Relaxed structures: Ra2TeH2

In Ra2TeH2, a fraction x of the Te atoms was replaced by S. Every composition used one cell of 10 atoms with 2 of these sites, and the atoms and the lattice relaxed.

Ra2TeH2 (I4/mmm), relaxed in r2SCAN (VASP):
{"group": "I4/mmm", "cell": {"a": 4.525, "c": 14.447}, "sites": [["H", "4d", 0, 0.5, 0.25], ["Ra", "4e", 0, 0, 0.3597], ["Te", "2a", 0, 0, 0]]}

Ra2TeH2 (I4/mmm), relaxed in PBEsol (VASP):
{"group": "I4/mmm", "cell": {"a": 4.447, "c": 14.155}, "sites": [["H", "4d", 0, 0.5, 0.25], ["Ra", "4e", 0, 0, 0.3602], ["Te", "2a", 0, 0, 0]]}

Ra2TeH2 (I4/mmm), relaxed in vdW-DF2 (VASP):
{"group": "I4/mmm", "cell": {"a": 4.622, "c": 14.804}, "sites": [["H", "4d", 0, 0.5, 0.25], ["Ra", "4e", 0, 0, 0.358], ["Te", "2a", 0, 0, 0]]}

Ra2TeH2 (I4/mmm), relaxed in MS2 (VASP):
{"group": "I4/mmm", "cell": {"a": 4.482, "c": 14.283}, "sites": [["H", "4d", 0, 0.5, 0.25], ["Ra", "4e", 0, 0, 0.3596], ["Te", "2a", 0, 0, 0]]}

Ra2TeH2 (I4/mmm), relaxed in r2SCAN0 (VASP):
{"group": "I4/mmm", "cell": {"a": 4.508, "c": 14.431}, "sites": [["H", "4d", 0, 0.5, 0.25], ["Ra", "4e", 0, 0, 0.36], ["Te", "2a", 0, 0, 0]]}

Ra4TeSH4 (Cmmm), relaxed in PBEsol (VASP):
{"group": "Cmmm", "cell": {"a": 6.087, "b": 14.143, "c": 6.096}, "sites": [["H", "8m", 0.25, 0.25, 0.2492], ["Ra", "4i", 0, 0.3656, 0], ["Ra", "4j", 0, 0.1351, 0.5], ["S", "2a", 0, 0, 0], ["Te", "2c", 0, 0.5, 0.5]]}

Ra4TeSH4 (Cmmm), relaxed in vdW-DF2 (VASP):
{"group": "Cmmm", "cell": {"a": 6.335, "b": 14.694, "c": 6.341}, "sites": [["H", "8m", 0.25, 0.25, 0.2493], ["Ra", "4i", 0, 0.3629, 0], ["Ra", "4j", 0, 0.1374, 0.5], ["S", "2a", 0, 0, 0], ["Te", "2c", 0, 0.5, 0.5]]}

Ra4TeSH4 (Cmmm), relaxed in MS2 (VASP):
{"group": "Cmmm", "cell": {"a": 6.135, "b": 14.237, "c": 6.143}, "sites": [["H", "8m", 0.25, 0.25, 0.2493], ["Ra", "4i", 0, 0.3649, 0], ["Ra", "4j", 0, 0.1356, 0.5], ["S", "2a", 0, 0, 0], ["Te", "2c", 0, 0.5, 0.5]]}

Ra4TeSH4 (Cmmm), relaxed in HSE06 (VASP):
{"group": "Cmmm", "cell": {"a": 6.161, "b": 14.387, "c": 6.17}, "sites": [["H", "8m", 0.25, 0.25, 0.2494], ["Ra", "4i", 0, 0.3647, 0], ["Ra", "4j", 0, 0.1358, 0.5], ["S", "2a", 0, 0, 0], ["Te", "2c", 0, 0.5, 0.5]]}

Ra4TeSH4 (Cmmm), relaxed in r2SCAN0 (VASP):
{"group": "Cmmm", "cell": {"a": 6.174, "b": 14.363, "c": 6.182}, "sites": [["H", "8m", 0.25, 0.25, 0.2494], ["Ra", "4i", 0, 0.365, 0], ["Ra", "4j", 0, 0.1355, 0.5], ["S", "2a", 0, 0, 0], ["Te", "2c", 0, 0.5, 0.5]]}

Ra2SH2 (I4/mmm), relaxed in PBEsol (VASP):
{"group": "I4/mmm", "cell": {"a": 4.128, "c": 14.057}, "sites": [["H", "4d", 0, 0.5, 0.25], ["Ra", "4e", 0, 0, 0.371], ["S", "2a", 0, 0, 0]]}

Ra2SH2 (I4/mmm), relaxed in vdW-DF2 (VASP):
{"group": "I4/mmm", "cell": {"a": 4.308, "c": 14.511}, "sites": [["H", "4d", 0, 0.5, 0.25], ["Ra", "4e", 0, 0, 0.3685], ["S", "2a", 0, 0, 0]]}

Ra2SH2 (I4/mmm), relaxed in HSE06 (VASP):
{"group": "I4/mmm", "cell": {"a": 4.186, "c": 14.236}, "sites": [["H", "4d", 0, 0.5, 0.25], ["Ra", "4e", 0, 0, 0.37], ["S", "2a", 0, 0, 0]]}
